Relaxed structures from a DFT study of an N vacancy near the interface of Si3N4 on the polar faces of Al0.25Ga0.75N

They can include metastable forms and reference structures, such as a clean host or a free molecule. Learned potentials proposed many of the starting structures, and made any amorphous part.

A periodic cell (Al20Ga55H21N145Si50, charge -2, net moment 1 μB), relaxed in r2SCAN:
291
Lattice="11.4786 0 0 -0.4415 11.4701 0 -0.3003 -0.2072 23.7841" pbc="T T T"
H 7.269 10.34 0.008
N 10.131 1.164 0.3
N 0.039 6.646 0.54
N 9.165 4.416 0.668
N 6.968 1.985 0.772
N 3.81 2.726 0.843
N 0.714 3.519 0.838
N 6.079 5.032 0.779
N 10.57 9.693 0.838
N 4.266 11.096 0.787
N 3.086 5.816 0.937
N 8.303 7.382 0.929
N 5.231 8.053 0.923
N 2.103 8.938 0.873
N 7.457 10.435 0.994
N 1.558 0.5 1.091
Ga 8.732 2.491 1.259
Al 9.255 10.984 1.336
Ga 6.526 0.287 1.44
Al 0.187 1.676 1.409
Ga 5.677 3.186 1.425
Ga 10.942 4.866 1.435
Ga 1.786 7.069 1.395
Ga 10.145 7.874 1.359
Ga 3.313 0.929 1.507
Ga 2.548 4.106 1.485
Ga 7.838 5.576 1.46
Al 4.747 6.275 1.466
Ga 3.889 9.346 1.522
Al 0.817 10.232 1.504
Ga 6.985 8.648 1.556
N 9.176 10.834 3.238
N 8.754 2.526 3.256
N 10.984 4.849 3.329
N 10.12 7.836 3.31
N 6.528 0.2 3.383
N 3.513 0.954 3.426
N 5.668 3.321 3.374
N 2.629 4.086 3.418
N 7.833 5.551 3.378
N 4.832 6.331 3.383
N 1.755 7.113 3.391
N 3.906 9.319 3.444
N 0.881 10.061 3.375
N 6.939 8.597 3.461
Ga 10.352 1.251 3.594
Ga 7.018 2.009 3.942
Ga 9.234 4.266 3.94
Al 3.053 5.831 3.946
Ga 10.56 9.665 3.94
Ga 1.594 0.581 3.994
Ga 3.908 2.755 4.003
Ga 0.874 3.31 3.964
Al 6.099 5.054 3.976
Ga -0.018 6.589 3.997
Ga 8.347 7.346 3.973
Al 5.222 8.075 4.023
Al 2.143 8.861 4.02
Ga 7.46 10.427 3.98
Ga 4.347 11.148 4.051
N 10.162 1.243 5.796
N 7.011 1.954 5.921
N 9.277 4.307 5.905
N 6.127 5.045 5.869
N 3.024 5.848 5.876
N 8.353 7.361 5.921
N 5.212 8.13 5.91
N 2.192 8.841 5.928
N 10.564 9.648 5.903
N 7.442 10.457 5.941
N 1.753 0.437 6.013
N 3.925 2.752 5.958
N 0.814 3.562 5.983
N -0.01 6.565 5.961
N 4.4 11.124 6.012
Ga 8.825 2.476 6.449
Al 6.574 0.213 6.536
Ga 0.413 1.736 6.535
Ga 5.699 3.257 6.535
Ga 2.591 4.051 6.534
Al 11.011 4.801 6.516
Ga 7.901 5.553 6.487
Ga 4.797 6.321 6.522
Al 1.74 7.091 6.502
Ga 10.133 7.879 6.527
Ga 7.002 8.649 6.503
Al 3.914 9.366 6.535
Ga 9.254 10.96 6.478
Ga 3.491 0.964 6.591
Ga 0.858 10.138 6.566
N 6.559 0.215 8.449
N 8.785 2.498 8.433
N 11.007 4.799 8.431
N 7.845 5.555 8.436
N 1.745 7.094 8.4
N 3.942 9.329 8.433
N 5.657 3.287 8.506
N 2.642 4.01 8.512
N 4.849 6.318 8.492
N 10.122 7.912 8.483
N 6.965 8.626 8.458
N 9.237 10.925 8.473
N 3.46 1.008 8.569
N 0.44 1.702 8.553
N 0.868 10.183 8.559
Ga 9.217 4.304 9.01
Al 6.129 5.035 9.047
Ga -0.025 6.605 9.025
Ga 8.334 7.358 9.008
Al 5.244 8.092 9.031
Ga 10.112 1.239 9.094
Ga 7.014 2.001 9.075
Al 3.927 2.762 9.114
Ga 0.86 3.518 9.116
Ga 3.041 5.815 9.094
Ga 2.172 8.855 9.12
Ga 7.461 10.412 9.062
Ga 4.335 11.135 9.07
Al 1.742 0.458 9.164
Ga 10.572 9.699 9.174
N 9.206 4.312 10.948
N 6.145 5.007 10.947
N 8.358 7.384 10.926
N 5.226 8.089 10.924
N 3.924 2.773 11.023
N 2.979 5.848 11.049
N -0.005 6.647 10.957
N 7.452 10.41 11.039
N 4.281 11.047 11.019
N 1.715 0.462 11.118
N 10.084 1.298 11.055
N 7.057 1.98 11.064
N 0.832 3.502 11.137
N 2.196 8.806 11.096
N 10.572 9.76 11.215
Ga 10.978 4.868 11.515
Ga 6.489 0.164 11.581
Al 0.366 1.715 11.646
Al 8.801 2.579 11.571
Ga 5.696 3.237 11.63
Ga 7.879 5.622 11.572
Ga 4.799 6.274 11.553
Ga 10.111 7.907 11.598
Ga 6.999 8.6 11.557
Al 3.942 9.268 11.61
Ga 3.508 0.975 11.7
Al 1.681 7.073 11.679
Ga 9.147 11.029 11.744
Ga 2.612 4.064 11.779
Ga 0.956 10.121 11.86
H 0.231 1.528 13.227
H 3.853 1.162 13.308
N 6.095 -0.02 13.412
N 8.94 2.948 13.382
N 10.793 5.203 13.45
N 8.076 5.774 13.495
N 5.009 6.11 13.456
N 9.993 7.82 13.497
N 6.979 8.283 13.45
N 1.394 7.152 13.554
N 4.06 8.691 13.562
N 5.575 3.152 13.723
N 2.948 4.279 13.66
N 9.012 0.002 13.807
N 1.584 9.834 13.818
H -0.017 4.536 13.866
Si 9.147 4.567 13.928
H 6.544 3.392 13.962
Si 8.394 7.417 14.002
Si 5.489 7.619 14.042
H 4.266 9.626 13.953
Si -0.216 6.841 14.114
Si 4.553 4.656 14.208
H 0.436 2.653 14.286
Si 2.383 8.344 14.316
Si 5.554 1.325 14.404
H 9.314 10.978 14.352
Si 6.947 11.188 14.486
Si 8.818 1.723 14.558
N 0.544 3.385 15.003
N 7.232 1.389 15.125
Si 2.165 3.9 15.118
Si 0.893 10.602 15.105
N 1.516 0.805 15.367
N 10.666 10.643 15.519
N 9.193 4.32 15.597
N 3.359 2.736 15.704
N 8.456 7.858 15.712
N 4.637 0.452 15.762
N 10.081 1.835 15.759
N 5.68 7.656 15.755
N 6.579 10.18 15.79
N 4.699 4.836 15.942
N -0.393 6.789 15.867
Si 10.606 3.455 16.023
N 2.798 8.044 16.008
Si -0.114 0.805 16.12
Si 3.01 1.176 16.141
H 9.037 5.115 16.203
N 1.939 5.253 16.246
Si 7.026 8.59 16.295
Si 9.795 7.582 16.748
N 1.276 10.024 16.748
Si 4.526 3.344 16.834
Si 4.362 7.928 16.75
Si 5.253 10.866 16.776
H 6.399 2.053 16.914
Si 0.487 5.75 17.006
Si 3.433 5.395 17.052
Si -0.378 10.199 17.143
N 4.232 9.574 17.386
N 11.059 4.21 17.463
Si 2.496 9.162 17.454
N 5.681 2.363 17.575
H 6.799 6.048 17.689
N -0.161 0.317 17.842
N 2.576 1.357 17.786
N 10.29 8.915 17.783
N 9.384 6.433 17.94
N 6.828 0.124 18.03
N 3.48 4.004 18.047
N 4.043 6.701 17.951
N 7.064 8.764 18.006
H 2.024 0.62 18.198
N 0.591 6.746 18.44
H 8.717 2.147 18.465
Si 7.911 5.996 18.651
Si 7.345 10.359 18.734
Si 2.656 2.737 18.793
N 9.615 2.208 18.938
Si 10.038 3.888 18.902
Si 5.89 1.282 19.014
N 8.332 4.431 19.195
Si 10.552 6.512 19.228
N 2.088 8.849 19.186
Si 10.336 0.69 19.252
N 8.957 10.67 19.328
Si 10.088 9.299 19.486
Si 6.475 8.124 19.575
Si 4.254 6.276 19.68
N 4.951 -0.057 19.808
N 1.281 3.035 19.814
Si 1.586 7.267 19.799
N 10.909 4.976 19.925
N 3.799 2.304 19.974
N 5.401 4.904 20.014
N 2.546 5.86 20.127
N 7.48 6.866 20.1
N 4.867 7.92 20.127
N 6.38 2.484 20.23
N 9.88 7.775 20.162
N 6.602 9.752 20.163
Si 7.089 4.054 20.302
N 2.117 0.325 20.354
N -0.052 9.896 20.437
Si 1.694 10.069 20.43
Si 1.099 4.652 20.48
Si 4.873 3.374 20.623
Si 3.748 0.745 20.656
Si 4.75 9.742 20.663
N 10.956 0.944 20.945
Si 1.096 1.602 20.899
H -0.414 10.718 20.94
Si 8.68 7.386 21.328
N 0.686 7.366 21.405
H 0.142 8.228 21.368
N 3.106 9.886 21.526
Si 7.224 10.114 21.759
N 8.29 0.315 21.877
N 7.326 4.333 22.033
N 8.185 8.772 22.15
H 7.484 0.869 22.185
N 0.75 4.825 22.185
N 9.531 6.044 22.211
N 4.042 0.947 22.33
Si 9.741 1.261 22.312
N 10.078 3.051 22.327
N 4.484 3.647 22.273
N 5.493 10.152 22.255
N 1.637 2.29 22.387
H 5.443 6.133 22.397
Si -0.175 6.245 22.524
Si 8.943 4.411 22.69
Si 5.744 4.749 22.819
Si 4.02 10.837 22.83
Si 3.392 2.414 22.916
Si 0.332 3.34 22.906
H 1.87 8.719 23.636
H 10.263 9.477 23.599
H 7.95 7.323 23.703
H 4.954 7.906 23.687

A periodic cell (Al20Ga55H21N145Si50, charge -1), relaxed in r2SCAN:
291
Lattice="11.4786 0 0 -0.4415 11.4701 0 -0.3003 -0.2072 23.7841" pbc="T T T"
H 7.224 10.345 0.017
N 10.202 1.247 0.491
N 0.052 6.683 0.509
N 9.176 4.423 0.669
N 7.007 1.992 0.804
N 3.83 2.723 0.842
N 0.768 3.635 0.771
N 6.091 5.033 0.772
N 2.119 8.95 0.829
N 10.557 9.711 0.805
N 4.272 11.111 0.791
N 3.116 5.848 0.901
N 8.304 7.381 0.916
N 5.245 8.066 0.913
N 7.456 10.442 0.995
N 1.541 0.509 1.131
Ga 8.764 2.502 1.292
Ga 10.139 7.888 1.329
Al 9.246 10.991 1.319
Ga 6.526 0.293 1.447
Al 0.373 1.867 1.423
Ga 5.695 3.19 1.418
Ga 2.598 4.144 1.447
Ga 10.947 4.936 1.38
Ga 1.802 7.082 1.365
Ga 3.314 0.929 1.516
Ga 7.842 5.577 1.451
Al 4.77 6.288 1.452
Ga 6.993 8.648 1.548
Ga 3.897 9.35 1.507
Al 0.816 10.213 1.455
N 9.198 10.883 3.215
N 8.909 2.438 3.28
N 10.939 4.931 3.275
N 10.092 7.839 3.283
N 0.871 9.939 3.317
N 6.5 0.198 3.386
N 3.381 0.93 3.449
N 5.68 3.284 3.371
N 2.611 4.062 3.385
N 7.828 5.515 3.368
N 4.835 6.317 3.371
N 1.762 7.08 3.361
N 3.908 9.311 3.429
N 6.95 8.596 3.452
Ga 0.744 3.424 3.736
Ga 7.066 1.987 3.934
Ga 9.24 4.247 3.929
Al 3.052 5.807 3.93
Ga 10.541 9.631 3.925
Ga 1.458 0.345 3.994
Ga 10.436 1.097 3.974
Ga 3.884 2.727 3.993
Al 6.093 5.031 3.97
Ga -0.022 6.625 3.981
Ga 8.338 7.319 3.966
Al 5.226 8.066 4.014
Al 2.158 8.81 4.003
Ga 7.453 10.429 3.966
Ga 4.3 11.149 4.051
N 0.78 3.498 5.833
N 10.118 1.209 5.937
N 7.007 1.941 5.908
N 3.911 2.73 5.938
N 9.266 4.282 5.889
N 6.118 5.026 5.858
N 3.011 5.823 5.853
N -0.014 6.542 5.937
N 8.346 7.34 5.908
N 5.203 8.11 5.897
N 2.183 8.821 5.909
N 10.55 9.626 5.889
N 7.437 10.438 5.924
N 1.734 0.412 5.987
N 4.389 11.108 6
Al 6.566 0.197 6.528
Ga 8.788 2.478 6.495
Ga 5.683 3.24 6.523
Ga 2.554 4.017 6.477
Al 11.011 4.764 6.473
Ga 7.892 5.535 6.481
Ga 4.785 6.298 6.513
Al 1.734 7.07 6.492
Ga 10.126 7.849 6.524
Ga 6.991 8.627 6.496
Al 3.907 9.347 6.527
Ga 9.23 10.899 6.542
Ga 3.476 0.942 6.577
Ga 0.414 1.717 6.558
Ga 0.846 10.108 6.572
N 6.553 0.201 8.438
N 11.011 4.77 8.392
N 7.842 5.538 8.425
N 1.74 7.078 8.384
N 6.958 8.61 8.447
N 3.936 9.313 8.421
N 3.447 0.988 8.549
N 0.437 1.688 8.548
N 8.771 2.49 8.454
N 5.646 3.271 8.491
N 2.62 3.988 8.465
N 4.841 6.3 8.477
N 10.118 7.89 8.472
N 9.227 10.895 8.502
N 0.859 10.164 8.55
Ga 9.219 4.297 9.01
Al 6.123 5.018 9.04
Ga -0.027 6.579 9.011
Ga 8.327 7.343 9.004
Al 5.236 8.074 9.024
Ga 10.103 1.223 9.098
Ga 6.997 1.987 9.083
Al 3.911 2.747 9.093
Ga 0.856 3.503 9.122
Ga 3.033 5.791 9.075
Ga 2.168 8.836 9.117
Ga 7.443 10.393 9.077
Ga 4.327 11.12 9.065
Al 1.736 0.438 9.166
Ga 10.57 9.672 9.19
N 9.209 4.306 10.942
N 6.142 4.994 10.939
N -0.005 6.632 10.942
N 8.355 7.372 10.918
N 5.223 8.077 10.914
N 3.914 2.761 11.001
N 2.977 5.831 11.031
N 7.443 10.4 11.045
N 4.277 11.037 11.011
N 1.705 0.446 11.104
N 10.081 1.286 11.053
N 7.051 1.971 11.063
N 0.83 3.49 11.132
N 2.193 8.793 11.087
N 10.57 9.744 11.214
Ga 10.979 4.858 11.518
Ga 4.795 6.263 11.546
Ga 6.48 0.157 11.585
Al 0.364 1.701 11.646
Al 8.799 2.572 11.568
Ga 5.683 3.224 11.621
Ga 7.875 5.612 11.57
Ga 10.109 7.89 11.593
Ga 6.995 8.587 11.555
Al 3.941 9.258 11.602
Ga 3.495 0.963 11.701
Al 1.681 7.059 11.67
Ga 9.143 11.017 11.746
Ga 2.614 4.051 11.775
Ga 0.955 10.108 11.862
H 0.236 1.517 13.228
H 3.783 1.138 13.289
N 6.101 -0.003 13.418
N 8.949 2.946 13.378
N 10.799 5.202 13.448
N 5.014 6.111 13.449
N 6.985 8.283 13.446
N 8.08 5.771 13.491
N 1.4 7.149 13.546
N 9.997 7.816 13.491
N 4.064 8.692 13.555
N 5.581 3.146 13.72
N 2.957 4.278 13.653
N 9.025 0 13.803
N 1.58 9.831 13.816
H 6.553 3.394 13.94
H -0.01 4.536 13.865
Si 9.153 4.566 13.925
H 4.269 9.628 13.945
Si 8.399 7.416 14
Si 5.495 7.619 14.037
Si -0.209 6.842 14.109
Si 4.561 4.657 14.204
H 0.449 2.655 14.286
Si 2.388 8.344 14.311
Si 5.594 1.339 14.426
H 9.325 10.976 14.352
Si 6.961 11.188 14.483
Si 8.838 1.723 14.558
N 0.556 3.39 15
N 7.256 1.39 15.133
Si 2.177 3.904 15.115
Si 0.9 10.607 15.105
N 1.529 0.81 15.371
N 10.674 10.654 15.529
N 9.204 4.323 15.595
N 3.372 2.743 15.704
N 8.466 7.865 15.709
N 4.659 0.466 15.764
N 10.096 1.841 15.762
N 5.693 7.662 15.751
N 6.594 10.185 15.79
N 4.713 4.842 15.937
N -0.381 6.799 15.863
Si 10.618 3.462 16.019
N 2.81 8.052 16.003
Si -0.098 0.815 16.129
Si 3.027 1.182 16.138
H 9.047 5.12 16.198
N 1.953 5.26 16.242
Si 7.039 8.597 16.295
Si 9.807 7.594 16.743
Si 4.375 7.937 16.743
N 1.286 10.029 16.748
Si 4.542 3.352 16.831
Si 5.271 10.873 16.775
H 6.424 2.069 16.918
Si 3.449 5.402 17.047
Si 0.501 5.76 16.998
Si -0.365 10.208 17.15
Si 2.513 9.174 17.447
N 4.247 9.584 17.38
N 11.074 4.217 17.458
N 5.7 2.374 17.575
H 6.811 6.058 17.685
N 2.599 1.357 17.786
N 10.297 8.928 17.788
N -0.144 0.326 17.858
N 9.397 6.445 17.935
N 4.064 6.71 17.945
N 6.851 0.132 18.032
N 3.497 4.012 18.046
N 7.083 8.779 18.011
H 2.039 0.623 18.192
N 0.605 6.761 18.431
H 8.741 2.146 18.501
Si 7.926 6.003 18.643
Si 7.369 10.373 18.739
Si 2.676 2.74 18.787
Si 10.056 3.898 18.895
Si 5.913 1.291 19.01
N 9.642 2.217 18.968
N 8.35 4.438 19.188
Si 10.566 6.525 19.217
N 2.111 8.863 19.183
Si 10.362 0.698 19.276
N 8.976 10.685 19.359
Si 10.107 9.309 19.492
Si 6.501 8.139 19.578
Si 4.276 6.29 19.67
N 4.978 -0.051 19.811
N 1.3 3.04 19.809
Si 1.606 7.284 19.784
N 10.927 4.989 19.912
N 3.816 2.312 19.974
N 5.421 4.915 20.014
N 2.566 5.875 20.107
N 7.498 6.871 20.097
N 4.892 7.938 20.125
N 6.4 2.491 20.228
N 9.897 7.783 20.163
N 6.639 9.769 20.18
Si 7.109 4.06 20.295
N 2.142 0.332 20.359
Si 1.126 4.673 20.44
N -0.029 9.905 20.44
Si 1.719 10.077 20.429
Si 4.893 3.383 20.616
Si 3.774 0.753 20.653
Si 4.78 9.754 20.666
Si 1.127 1.611 20.902
N 10.989 0.95 20.994
H -0.388 10.723 20.951
Si 8.697 7.381 21.322
N 0.71 7.393 21.393
H 0.172 8.259 21.356
N 3.135 9.894 21.531
Si 7.264 10.107 21.784
N 8.379 0.293 22.038
N 7.346 4.337 22.03
N 0.786 4.863 22.14
N 9.552 6.04 22.201
N 8.206 8.754 22.169
N 4.065 0.954 22.33
N 4.507 3.655 22.27
N 5.525 10.167 22.268
H 7.585 0.824 22.421
Si 9.816 1.281 22.394
N 1.667 2.308 22.387
N 10.113 3.059 22.355
H 5.469 6.145 22.397
Si -0.153 6.269 22.489
Si 8.957 4.417 22.688
Si 5.764 4.757 22.808
Si 4.042 10.846 22.828
Si 3.421 2.421 22.91
Si 0.376 3.392 22.857
H 1.906 8.714 23.593
H 10.22 9.477 23.566
H 7.94 7.323 23.689
H 4.97 7.912 23.676

A periodic cell (Al20Ga55H21N145Si50, net moment 1 μB), relaxed in r2SCAN:
291
Lattice="11.4786 0 0 -0.4415 11.4701 0 -0.3003 -0.2072 23.7841" pbc="T T T"
H 7.259 10.325 0.018
N 10.178 1.216 0.458
N 0.04 6.656 0.528
N 9.166 4.419 0.673
N 6.989 1.988 0.793
N 3.818 2.716 0.842
N 0.736 3.567 0.813
N 6.08 5.03 0.771
N 2.116 8.924 0.834
N 10.558 9.696 0.809
N 4.276 11.097 0.786
N 3.096 5.816 0.935
N 8.296 7.378 0.916
N 5.236 8.052 0.913
N 7.459 10.433 1.002
N 1.576 0.467 1.105
Al 0.354 1.756 1.266
Ga 8.738 2.51 1.262
Ga 10.131 7.872 1.33
Al 9.244 10.976 1.312
Ga 6.526 0.285 1.431
Ga 5.684 3.193 1.409
Ga 10.934 4.913 1.392
Ga 7.827 5.579 1.447
Ga 1.788 7.063 1.374
Al 0.819 10.183 1.45
Ga 3.345 0.915 1.491
Ga 2.576 4.112 1.459
Al 4.757 6.275 1.454
Ga 6.982 8.641 1.546
Ga 3.895 9.339 1.503
N 9.242 10.943 3.218
N 8.865 2.48 3.257
N 10.942 4.903 3.293
N 10.092 7.848 3.287
N 0.87 9.985 3.327
N 6.514 0.205 3.374
N 3.428 0.937 3.426
N 5.665 3.3 3.365
N 2.562 4.034 3.4
N 7.819 5.535 3.366
N 4.822 6.319 3.373
N 1.746 7.09 3.369
N 3.903 9.313 3.425
N 6.952 8.616 3.452
Ga 10.336 1.231 3.925
Ga 7.038 1.999 3.932
Ga 0.74 3.486 3.897
Ga 9.212 4.276 3.941
Al 3.038 5.808 3.93
Ga 10.543 9.645 3.932
Ga 1.583 0.368 3.969
Ga 3.89 2.735 4.002
Al 6.085 5.043 3.975
Ga -0.032 6.629 3.992
Ga 8.332 7.335 3.974
Al 5.223 8.072 4.016
Al 2.156 8.82 4.009
Ga 7.468 10.448 3.966
Ga 4.328 11.14 4.049
N 1.72 0.435 5.949
N 10.131 1.229 5.891
N 7.006 1.951 5.901
N 3.907 2.74 5.939
N 0.78 3.527 5.892
N 9.261 4.296 5.892
N 6.113 5.035 5.859
N 3.006 5.831 5.852
N -0.022 6.554 5.942
N 8.342 7.353 5.91
N 5.201 8.121 5.895
N 2.178 8.835 5.909
N 10.547 9.642 5.885
N 7.439 10.454 5.918
N 4.385 11.119 5.995
Al 6.564 0.207 6.532
Ga 8.785 2.491 6.498
Ga 5.683 3.25 6.533
Ga 2.57 4.036 6.513
Al 10.993 4.791 6.509
Ga 7.882 5.549 6.493
Ga 4.782 6.31 6.519
Al 1.73 7.082 6.499
Ga 10.119 7.866 6.533
Ga 6.988 8.64 6.501
Al 3.905 9.356 6.532
Ga 9.23 10.918 6.534
Ga 3.474 0.953 6.58
Ga 0.408 1.728 6.574
Ga 0.842 10.122 6.571
N 6.548 0.21 8.436
N 8.77 2.496 8.447
N 11.003 4.783 8.41
N 7.836 5.547 8.43
N 1.735 7.087 8.387
N 6.954 8.621 8.447
N 3.931 9.323 8.421
N 3.438 0.995 8.542
N 0.432 1.696 8.544
N 5.642 3.278 8.492
N 2.618 3.998 8.48
N 4.836 6.309 8.478
N 10.114 7.904 8.475
N 0.856 10.179 8.54
N 9.224 10.911 8.491
Ga 9.21 4.305 9.023
Al 6.117 5.026 9.05
Ga -0.032 6.594 9.026
Ga 8.322 7.353 9.014
Al 5.232 8.084 9.031
Ga 10.098 1.231 9.111
Ga 6.994 1.993 9.089
Al 3.909 2.752 9.106
Ga 0.851 3.513 9.137
Ga 3.029 5.805 9.09
Ga 2.164 8.847 9.122
Ga 7.44 10.404 9.082
Ga 4.323 11.128 9.072
Al 1.731 0.446 9.176
Ga 10.565 9.686 9.194
N 9.201 4.31 10.949
N 6.135 4.998 10.944
N 8.349 7.378 10.923
N 5.217 8.083 10.918
N 3.909 2.764 11.007
N 2.971 5.837 11.039
N -0.012 6.639 10.95
N 7.438 10.408 11.045
N 4.271 11.044 11.012
N 1.697 0.451 11.104
N 10.075 1.292 11.057
N 7.046 1.977 11.064
N 0.824 3.494 11.137
N 2.187 8.8 11.088
N 10.563 9.752 11.213
Ga 10.972 4.864 11.528
Ga 6.473 0.164 11.591
Al 8.793 2.577 11.578
Ga 5.678 3.228 11.631
Ga 7.867 5.618 11.58
Ga 4.79 6.269 11.556
Ga 10.103 7.898 11.602
Ga 6.989 8.594 11.562
Al 3.935 9.264 11.61
Ga 3.487 0.967 11.713
Al 0.359 1.705 11.657
Al 1.675 7.065 11.679
Ga 2.609 4.055 11.785
Ga 9.136 11.023 11.757
Ga 0.949 10.114 11.87
H 0.23 1.513 13.235
H 3.748 1.133 13.295
N 6.095 0.006 13.422
N 8.941 2.947 13.385
N 10.792 5.202 13.454
N 8.074 5.773 13.497
N 5.009 6.111 13.455
N 9.991 7.819 13.497
N 6.978 8.285 13.451
N 1.394 7.151 13.551
N 4.058 8.693 13.559
N 5.576 3.145 13.728
N 2.952 4.279 13.66
N 9.02 -0.001 13.805
N 1.575 9.832 13.817
H 6.548 3.395 13.947
H -0.017 4.536 13.873
Si 9.146 4.567 13.934
Si 8.393 7.418 14.006
Si 5.488 7.62 14.043
H 4.261 9.628 13.952
Si -0.215 6.843 14.116
Si 4.555 4.659 14.212
H 0.442 2.654 14.295
Si 2.382 8.345 14.316
Si 5.597 1.343 14.441
H 9.32 10.975 14.356
Si 6.955 11.187 14.487
Si 8.834 1.724 14.565
N 0.549 3.391 15.007
N 7.255 1.388 15.145
Si 2.17 3.903 15.121
Si 0.894 10.607 15.108
N 1.523 0.809 15.376
N 10.667 10.652 15.529
N 9.197 4.323 15.603
N 3.366 2.743 15.711
N 8.46 7.862 15.714
N 4.653 0.468 15.77
N 10.09 1.84 15.769
N 5.685 7.659 15.757
N 6.585 10.182 15.793
N 4.706 4.842 15.946
N -0.388 6.796 15.87
Si 10.612 3.461 16.027
N 2.803 8.05 16.009
Si -0.104 0.813 16.131
Si 3.02 1.182 16.143
H 9.038 5.119 16.207
N 1.946 5.258 16.249
Si 7.031 8.593 16.297
Si 9.8 7.589 16.748
Si 4.367 7.934 16.749
Si 4.535 3.351 16.84
N 1.278 10.027 16.751
Si 5.262 10.87 16.778
H 6.417 2.069 16.927
Si 0.494 5.757 17.005
Si 3.44 5.4 17.054
Si -0.373 10.203 17.149
N 4.239 9.582 17.388
N 11.067 4.215 17.469
Si 2.504 9.171 17.451
N 5.693 2.373 17.584
H 6.8 6.053 17.694
N 2.589 1.357 17.792
N 10.291 8.923 17.792
N -0.152 0.321 17.858
N 9.389 6.44 17.942
N 6.844 0.128 18.035
N 4.051 6.708 17.954
N 7.074 8.773 18.012
N 3.489 4.011 18.056
H 2.026 0.622 18.194
N 0.597 6.754 18.442
H 8.74 2.145 18.481
Si 7.918 6.001 18.649
Si 7.36 10.366 18.738
Si 2.664 2.74 18.792
Si 10.049 3.895 18.904
Si 5.909 1.285 19.013
N 9.629 2.212 18.972
N 8.342 4.436 19.197
Si 10.557 6.52 19.224
N 2.1 8.858 19.189
Si 10.349 0.691 19.265
N 8.967 10.678 19.36
Si 10.1 9.303 19.494
Si 6.489 8.133 19.576
Si 4.264 6.286 19.676
N 4.968 -0.052 19.816
N 1.288 3.037 19.822
Si 1.596 7.279 19.791
N 10.917 4.985 19.929
N 3.794 2.313 19.989
N 5.412 4.912 20.025
N 2.554 5.869 20.125
N 7.488 6.87 20.104
N 4.882 7.932 20.131
N 6.386 2.487 20.236
N 9.89 7.779 20.171
N 6.626 9.763 20.178
Si 7.096 4.056 20.295
N 2.128 0.327 20.366
N -0.039 9.898 20.449
Si 1.707 10.071 20.433
Si 1.117 4.668 20.456
Si 4.881 3.379 20.618
Si 3.761 0.751 20.654
Si 4.769 9.747 20.662
Si 1.113 1.606 20.902
N 10.972 0.947 20.987
H -0.4 10.713 20.961
Si 8.685 7.385 21.323
N 0.698 7.385 21.411
H 0.157 8.249 21.368
N 3.124 9.887 21.535
Si 7.248 10.103 21.775
N 8.351 0.298 22.009
N 7.334 4.334 22.035
N 0.772 4.85 22.169
N 9.539 6.041 22.214
N 8.198 8.759 22.176
N 4.051 0.948 22.336
Si 9.788 1.277 22.346
N 4.494 3.653 22.276
N 5.517 10.159 22.269
H 7.55 0.838 22.361
N 1.642 2.293 22.403
N 10.095 3.053 22.362
H 5.454 6.148 22.402
Si -0.168 6.261 22.496
Si 8.943 4.42 22.686
Si 5.751 4.758 22.803
Si 4.034 10.837 22.819
Si 3.41 2.418 22.906
Si 0.355 3.376 22.871
H 1.896 8.689 23.598
H 10.215 9.46 23.569
H 7.935 7.327 23.689
H 4.965 7.9 23.676
